Relaxed structures from a DFT study of Ni on Si's site at the Lomer edge dislocation in Si (Fd-3m)

They can include metastable forms and reference structures, such as a clean host or a free molecule. Learned potentials proposed many of the starting structures, and made any amorphous part.

The defect in the dipole's cell (NiSi559), relaxed in r2SCAN:
560
Lattice="19.118 -19.3038 -1.9265 19.1181 19.3038 1.9234 0 0 15.3992" pbc="T T T"
Si 19.198 -17.247 -0.002
Si 21.214 -15.864 -0.002
Si 17.39 -15.838 -0.002
Si 15.896 -11.673 -0.002
Si 19.629 -11.733 -0.002
Si 23.468 -11.728 -0.002
Si 12.131 -11.55 -0.002
Si 25.448 -10.365 -0.002
Si 10.194 -10.293 -0.001
Si 14.055 -10.283 -0.002
Si 17.785 -10.31 -0.002
Si 21.551 -10.338 -0.002
Si 8.271 -6.477 0
Si 12.118 -6.467 -0.001
Si 15.837 -6.287 -0.001
Si 19.54 -6.179 -0.002
Si 23.406 -6.159 -0.002
Si 27.365 -6.043 -0.002
Si 31.28 -6.036 -0.002
Si 10.192 -5.24 0
Si 6.49 -5.026 0
Si 13.9 -5.015 -0.001
Si 17.593 -4.789 -0.002
Si 21.405 -4.793 -0.002
Si 25.313 -4.75 -0.002
Si 33.342 -4.741 -0.002
Si 29.323 -4.573 -0.002
Si 9.004 -1.244 -0.001
Si 11.386 -1.243 0
Si 5.409 -0.767 0
Si 1.541 -0.71 0
Si 14.982 -0.743 -0.001
Si 22.698 -0.72 -0.004
Si 35.906 -0.666 -0.003
Si 26.692 -0.562 -0.003
Si 18.958 -0.461 0.002
Si 31.966 -0.543 -0.003
Si 20.186 1.998 1.745
Si 18.849 -18.591 1.924
Si 17.579 -14.481 1.923
Si 21.393 -14.492 1.923
Si 19.53 -13.101 1.923
Si 23.393 -13.131 1.923
Si 15.827 -12.986 1.924
Si 10.195 -9.012 1.924
Si 14.057 -8.996 1.923
Si 17.787 -8.972 1.922
Si 21.554 -8.946 1.922
Si 25.452 -8.93 1.923
Si 29.315 -8.928 1.925
Si 8.259 -7.754 1.926
Si 12.127 -7.743 1.923
Si 15.902 -7.605 1.921
Si 23.474 -7.562 1.922
Si 19.631 -7.549 1.921
Si 27.383 -7.485 1.925
Si 10.195 -3.994 1.925
Si 6.584 -3.725 1.925
Si 13.815 -3.71 1.922
Si 17.428 -3.384 1.885
Si 21.249 -3.411 1.916
Si 25.203 -3.366 1.932
Si 33.469 -3.342 1.923
Si 29.328 -3.113 1.926
Si 8.506 -2.479 1.923
Si 11.884 -2.477 1.925
Si 4.987 -2.102 1.925
Si 15.407 -2.078 1.917
Si 19.264 -1.966 1.885
Si 23.129 -2.046 1.899
Si 35.573 -2.02 1.922
Si 27.085 -1.905 1.923
Si 31.576 -1.895 1.923
Si 7.933 1.896 1.924
Si 12.431 1.9 1.925
Si 3.935 2.022 1.925
Si 16.412 2.049 1.924
Si 24.104 2.058 1.894
Si 34.521 2.103 1.921
Si 27.621 2.473 1.917
Si 31.004 2.483 1.923
Si 10.182 3.113 1.924
Si 6.039 3.345 1.924
Si 14.315 3.356 1.928
Si 22.074 3.358 1.855
Si 18.255 3.458 1.915
Si 25.686 3.701 1.916
Si 32.925 3.727 1.923
Si 29.309 3.991 1.921
Si 8.255 7.486 1.924
Si 12.125 7.486 1.925
Si 16.027 7.577 1.927
Si 19.876 7.557 1.921
Si 23.608 7.61 1.922
Si 27.381 7.742 1.922
Si 10.192 8.929 1.925
Si 14.051 8.94 1.926
Si 17.953 8.953 1.924
Si 21.722 8.977 1.923
Si 25.453 8.999 1.924
Si 23.681 12.989 1.924
Si 16.114 13.135 1.924
Si 19.977 13.104 1.924
Si 18.115 14.495 1.924
Si 21.929 14.484 1.924
Si 19.198 -17.247 3.848
Si 21.214 -15.863 3.848
Si 17.39 -15.838 3.848
Si 15.896 -11.672 3.848
Si 19.628 -11.733 3.848
Si 23.468 -11.728 3.848
Si 12.129 -11.55 3.848
Si 25.448 -10.365 3.848
Si 14.053 -10.283 3.847
Si 17.785 -10.309 3.847
Si 21.551 -10.338 3.847
Si 12.119 -6.467 3.847
Si 15.847 -6.273 3.832
Si 19.537 -6.175 3.842
Si 23.405 -6.159 3.847
Si 31.28 -6.036 3.85
Si 6.49 -5.028 3.85
Si 13.902 -5.013 3.846
Si 17.605 -4.765 3.823
Si 21.404 -4.792 3.841
Si 33.342 -4.741 3.848
Si 29.322 -4.574 3.85
Si 9 -1.245 3.849
Si 11.382 -1.244 3.85
Si 5.409 -0.767 3.85
Si 14.973 -0.754 3.846
Si 1.54 -0.71 3.85
Si 18.845 -0.695 3.843
Si 22.73 -0.681 3.808
Si 35.905 -0.665 3.847
Si 26.673 -0.549 3.843
Si 31.965 -0.542 3.847
Si 7.542 0.544 3.849
Si 12.834 0.549 3.848
Si 3.602 0.668 3.85
Si 16.776 0.683 3.839
Si 20.659 0.71 3.758
Si 24.533 0.756 3.839
Si 34.098 0.769 3.847
Si 28.124 1.246 3.846
Si 30.506 1.247 3.847
Si 10.187 4.574 3.85
Si 6.166 4.743 3.849
Si 21.894 4.752 3.81
Si 25.604 5.007 3.839
Si 33.018 5.029 3.847
Si 29.312 5.239 3.845
Si 8.227 6.038 3.85
Si 19.972 6.178 3.839
Si 23.655 6.262 3.821
Si 27.385 6.464 3.844
Si 31.233 6.477 3.846
Si 17.956 10.343 3.849
Si 21.723 10.312 3.848
Si 25.453 10.284 3.849
Si 16.039 11.732 3.85
Si 19.88 11.736 3.849
Si 23.612 11.675 3.848
Si 22.118 15.84 3.849
Si 18.295 15.866 3.849
Si 20.31 17.249 3.849
Si 8.27 -6.482 3.853
Si 27.364 -6.043 3.854
Si 10.192 -5.242 3.85
Si 25.31 -4.751 3.855
Si 14.203 4.747 3.853
Si 18.094 4.813 3.85
Si 12.146 6.041 3.852
Si 16.096 6.172 3.85
Si 14.057 10.371 3.851
Si 12.133 11.822 3.851
Si 20.306 2.047 5.737
Si 18.849 -18.591 5.773
Si 17.579 -14.48 5.773
Si 21.393 -14.492 5.773
Si 19.531 -13.1 5.773
Si 23.394 -13.131 5.773
Si 15.827 -12.985 5.774
Si 10.194 -9.014 5.773
Si 14.061 -8.99 5.767
Si 17.786 -8.969 5.771
Si 21.552 -8.945 5.771
Si 25.45 -8.93 5.773
Si 29.315 -8.928 5.775
Si 8.25 -7.766 5.774
Si 12.126 -7.743 5.772
Si 15.907 -7.594 5.762
Si 23.471 -7.561 5.772
Si 19.63 -7.545 5.769
Si 27.382 -7.485 5.777
Si 10.192 -3.994 5.774
Si 6.582 -3.725 5.774
Si 13.807 -3.715 5.773
Si 17.393 -3.441 5.767
Si 21.22 -3.427 5.769
Si 25.167 -3.339 5.769
Si 33.466 -3.341 5.772
Si 29.318 -3.11 5.772
Si 8.503 -2.479 5.773
Si 11.88 -2.478 5.774
Si 4.985 -2.101 5.775
Si 15.4 -2.088 5.77
Si 19.207 -2.039 5.771
Si 23.057 -2.01 5.76
Si 35.571 -2.02 5.772
Si 27.063 -1.893 5.771
Si 31.571 -1.893 5.772
Si 7.935 1.895 5.774
Si 12.443 1.896 5.774
Si 3.936 2.022 5.774
Si 16.445 2.024 5.772
Si 24.109 2.086 5.766
Si 34.522 2.103 5.772
Si 27.627 2.48 5.771
Si 31.004 2.481 5.772
Si 10.188 3.112 5.774
Si 6.041 3.345 5.774
Si 14.337 3.345 5.774
Si 18.29 3.433 5.765
Si 22.118 3.442 5.763
Si 25.7 3.716 5.77
Si 32.925 3.727 5.772
Si 29.315 3.996 5.773
Si 8.255 7.486 5.775
Si 12.127 7.485 5.776
Si 19.879 7.548 5.769
Si 16.032 7.569 5.776
Si 23.595 7.585 5.757
Si 27.378 7.739 5.77
Si 10.193 8.928 5.776
Si 14.054 8.935 5.776
Si 17.955 8.947 5.772
Si 21.722 8.97 5.77
Si 25.442 8.983 5.764
Si 29.309 9.009 5.771
Si 23.681 12.986 5.774
Si 16.114 13.134 5.775
Si 19.978 13.103 5.775
Si 18.115 14.494 5.774
Si 21.929 14.482 5.774
Si 19.198 -17.247 7.698
Si 21.214 -15.864 7.697
Si 17.39 -15.838 7.698
Si 15.896 -11.669 7.698
Si 19.627 -11.731 7.698
Si 23.466 -11.727 7.697
Si 12.135 -11.542 7.699
Si 25.447 -10.365 7.697
Si 10.193 -10.292 7.7
Si 14.06 -10.271 7.698
Si 17.784 -10.305 7.698
Si 21.55 -10.336 7.697
Si 8.268 -6.483 7.696
Si 12.116 -6.468 7.698
Si 15.832 -6.294 7.698
Si 19.533 -6.181 7.697
Si 23.4 -6.159 7.697
Si 27.353 -6.032 7.697
Si 31.277 -6.034 7.697
Si 10.188 -5.244 7.696
Si 6.489 -5.028 7.698
Si 13.898 -5.016 7.698
Si 17.584 -4.797 7.698
Si 21.399 -4.795 7.698
Si 25.29 -4.731 7.697
Si 33.34 -4.74 7.697
Si 29.316 -4.57 7.697
Si 9 -1.245 7.698
Si 11.382 -1.245 7.699
Si 5.408 -0.767 7.699
Si 14.974 -0.759 7.698
Si 1.539 -0.71 7.699
Si 18.847 -0.701 7.699
Si 22.724 -0.669 7.698
Si 35.905 -0.666 7.696
Si 26.669 -0.545 7.697
Si 31.964 -0.542 7.697
Si 7.543 0.544 7.699
Si 12.837 0.546 7.699
Si 3.602 0.668 7.699
Si 16.781 0.674 7.698
Si 20.658 0.707 7.698
Si 24.533 0.763 7.698
Si 34.098 0.769 7.696
Si 28.124 1.247 7.697
Si 30.506 1.247 7.697
Si 10.19 4.573 7.699
Si 6.167 4.743 7.699
Si 14.214 4.74 7.699
Si 18.112 4.798 7.698
Si 21.92 4.798 7.698
Si 25.609 5.015 7.698
Si 33.019 5.029 7.697
Si 29.318 5.243 7.698
Si 8.229 6.038 7.699
Si 12.153 6.035 7.699
Si 16.109 6.162 7.699
Si 19.976 6.184 7.698
Si 23.674 6.292 7.698
Si 27.39 6.467 7.698
Si 31.238 6.482 7.698
Si 17.958 10.337 7.699
Si 21.724 10.305 7.698
Si 25.442 10.264 7.698
Si 14.058 10.37 7.7
Si 16.041 11.729 7.699
Si 19.881 11.731 7.698
Si 23.612 11.669 7.698
Si 12.133 11.821 7.7
Si 22.117 15.84 7.698
Si 18.293 15.867 7.699
Si 20.309 17.249 7.698
Si 18.85 -18.592 9.623
Si 17.579 -14.48 9.622
Si 21.393 -14.492 9.622
Si 19.53 -13.1 9.622
Si 23.393 -13.131 9.622
Si 15.827 -12.984 9.622
Si 10.197 -9.011 9.624
Si 14.062 -8.988 9.629
Si 17.787 -8.969 9.625
Si 21.552 -8.945 9.623
Si 25.45 -8.93 9.622
Si 29.315 -8.928 9.618
Si 8.259 -7.753 9.624
Si 12.128 -7.741 9.625
Si 15.908 -7.593 9.634
Si 23.471 -7.561 9.623
Si 19.63 -7.545 9.626
Si 27.382 -7.486 9.617
Si 10.19 -3.996 9.622
Si 6.582 -3.726 9.623
Si 13.807 -3.716 9.624
Si 17.394 -3.44 9.628
Si 21.221 -3.427 9.627
Si 25.168 -3.339 9.626
Si 33.466 -3.342 9.622
Si 29.318 -3.11 9.622
Si 8.503 -2.479 9.623
Si 11.879 -2.48 9.623
Si 4.985 -2.102 9.624
Si 15.4 -2.088 9.626
Si 19.207 -2.039 9.626
Si 23.058 -2.01 9.635
Si 35.571 -2.02 9.621
Si 27.064 -1.893 9.623
Si 31.571 -1.893 9.622
Si 7.935 1.895 9.624
Si 12.443 1.896 9.623
Si 3.936 2.022 9.624
Si 16.445 2.025 9.625
Si 24.109 2.086 9.63
Si 34.522 2.103 9.621
Si 27.627 2.479 9.623
Si 31.004 2.481 9.623
Si 10.188 3.112 9.623
Si 6.041 3.344 9.623
Si 14.337 3.344 9.624
Si 18.29 3.434 9.632
Si 22.118 3.442 9.634
Si 25.7 3.715 9.625
Si 32.925 3.727 9.622
Si 29.315 3.995 9.623
Si 8.255 7.486 9.623
Si 12.128 7.483 9.622
Si 19.879 7.548 9.627
Si 16.033 7.568 9.622
Si 23.596 7.586 9.639
Si 27.38 7.74 9.625
Si 10.195 8.925 9.623
Si 14.055 8.934 9.622
Si 17.956 8.947 9.626
Si 21.723 8.97 9.627
Si 25.443 8.984 9.632
Si 23.68 12.986 9.621
Si 16.113 13.134 9.623
Si 19.977 13.103 9.622
Si 18.114 14.494 9.623
Si 21.928 14.482 9.622
Si 20.307 2.047 9.659
Si 19.198 -17.247 11.547
Si 21.214 -15.864 11.547
Si 17.39 -15.838 11.547
Si 15.896 -11.672 11.548
Si 19.628 -11.733 11.547
Si 23.467 -11.728 11.547
Si 12.131 -11.549 11.548
Si 25.448 -10.365 11.547
Si 10.194 -10.292 11.549
Si 14.055 -10.282 11.549
Si 17.785 -10.309 11.548
Si 21.551 -10.338 11.547
Si 8.273 -6.477 11.549
Si 12.12 -6.466 11.55
Si 23.405 -6.159 11.548
Si 27.364 -6.044 11.54
Si 31.28 -6.037 11.545
Si 10.194 -5.24 11.549
Si 6.491 -5.026 11.549
Si 25.31 -4.751 11.539
Si 33.342 -4.74 11.546
Si 29.322 -4.575 11.545
Si 9 -1.246 11.548
Si 11.382 -1.246 11.548
Si 5.409 -0.767 11.549
Si 1.54 -0.71 11.549
Si 35.905 -0.666 11.546
Si 31.965 -0.542 11.547
Si 7.543 0.544 11.549
Si 12.834 0.548 11.549
Si 3.603 0.668 11.549
Si 34.099 0.769 11.546
Si 28.125 1.245 11.548
Si 30.507 1.247 11.548
Si 10.187 4.574 11.548
Si 6.165 4.743 11.548
Si 14.204 4.747 11.545
Si 18.095 4.812 11.548
Si 33.018 5.03 11.546
Si 29.314 5.241 11.548
Si 8.227 6.038 11.548
Si 12.147 6.039 11.546
Si 16.097 6.171 11.548
Si 31.235 6.481 11.546
Si 17.956 10.343 11.548
Si 21.723 10.313 11.548
Si 25.453 10.284 11.548
Si 14.057 10.371 11.546
Si 16.039 11.732 11.548
Si 19.88 11.736 11.548
Si 23.612 11.675 11.548
Si 12.133 11.821 11.546
Si 22.117 15.84 11.547
Si 18.293 15.866 11.548
Si 20.309 17.249 11.547
Si 15.848 -6.272 11.564
Si 19.537 -6.175 11.553
Si 13.903 -5.012 11.552
Si 17.606 -4.765 11.572
Si 21.403 -4.791 11.555
Si 14.973 -0.754 11.55
Si 18.847 -0.693 11.555
Si 22.731 -0.681 11.587
Si 26.674 -0.549 11.552
Si 16.777 0.684 11.558
Si 20.661 0.712 11.639
Si 24.534 0.756 11.556
Si 21.895 4.754 11.586
Si 25.605 5.008 11.556
Si 19.972 6.178 11.557
Si 23.657 6.263 11.574
Si 27.386 6.465 11.55
Si 18.85 -18.592 13.473
Si 17.579 -14.481 13.472
Si 21.393 -14.493 13.472
Si 19.531 -13.102 13.472
Si 23.393 -13.131 13.472
Si 15.827 -12.986 13.472
Si 10.195 -9.011 13.474
Si 14.057 -8.996 13.473
Si 17.787 -8.972 13.473
Si 21.554 -8.946 13.472
Si 25.451 -8.93 13.472
Si 29.315 -8.928 13.471
Si 8.259 -7.753 13.474
Si 12.127 -7.743 13.474
Si 15.902 -7.605 13.476
Si 23.474 -7.562 13.473
Si 19.631 -7.549 13.474
Si 27.383 -7.485 13.47
Si 10.197 -3.992 13.474
Si 6.584 -3.724 13.474
Si 13.816 -3.709 13.476
Si 17.43 -3.383 13.51
Si 21.249 -3.409 13.479
Si 25.204 -3.368 13.462
Si 33.469 -3.342 13.472
Si 29.328 -3.114 13.469
Si 8.507 -2.479 13.474
Si 11.886 -2.475 13.475
Si 4.987 -2.101 13.474
Si 15.408 -2.078 13.48
Si 19.265 -1.963 13.514
Si 23.131 -2.047 13.495
Si 35.573 -2.02 13.471
Si 27.085 -1.906 13.471
Si 31.576 -1.895 13.472
Si 7.933 1.896 13.473
Si 12.431 1.899 13.473
Si 3.935 2.022 13.474
Si 16.413 2.048 13.473
Si 24.106 2.059 13.501
Si 34.522 2.103 13.471
Si 27.623 2.474 13.476
Si 31.005 2.483 13.471
Si 10.182 3.113 13.473
Si 6.039 3.345 13.473
Si 14.316 3.355 13.47
Si 22.079 3.361 13.54
Si 18.258 3.456 13.483
Si 25.688 3.701 13.478
Si 32.926 3.728 13.47
Si 29.311 3.993 13.472
Si 8.254 7.486 13.473
Si 12.125 7.486 13.472
Si 16.027 7.577 13.47
Si 19.876 7.557 13.475
Si 23.607 7.61 13.475
Si 27.38 7.743 13.473
Si 10.192 8.928 13.472
Si 14.051 8.94 13.471
Si 17.953 8.953 13.473
Si 21.722 8.977 13.474
Si 25.452 8.999 13.472
Si 23.681 12.989 13.473
Si 16.114 13.135 13.473
Si 19.977 13.104 13.473
Si 18.115 14.495 13.473
Si 21.929 14.484 13.473
Si 20.194 2 13.652
Si 7.543 0.544 15.399
Si 12.837 0.554 15.399
Si 3.603 0.668 15.399
Si 16.778 0.713 15.399
Ni 20.812 0.694 15.4
Si 24.537 0.688 15.397
Si 34.099 0.768 15.396
Si 28.133 1.236 15.396
Si 30.512 1.249 15.397
Si 10.185 4.575 15.398
Si 6.165 4.743 15.398
Si 14.2 4.749 15.398
Si 18.077 4.832 15.398
Si 21.923 4.806 15.398
Si 25.608 5.012 15.397
Si 33.019 5.028 15.396
Si 29.316 5.24 15.397
Si 8.226 6.039 15.398
Si 12.144 6.042 15.398
Si 16.087 6.185 15.398
Si 19.967 6.187 15.398
Si 23.679 6.297 15.398
Si 27.389 6.466 15.397
Si 31.236 6.478 15.396
Si 17.955 10.344 15.398
Si 21.723 10.315 15.398
Si 25.453 10.284 15.398
Si 14.056 10.371 15.398
Si 16.039 11.732 15.398
Si 19.879 11.737 15.398
Si 23.612 11.676 15.398
Si 12.133 11.822 15.398
Si 22.118 15.84 15.398
Si 18.294 15.866 15.398
Si 20.31 17.249 15.398
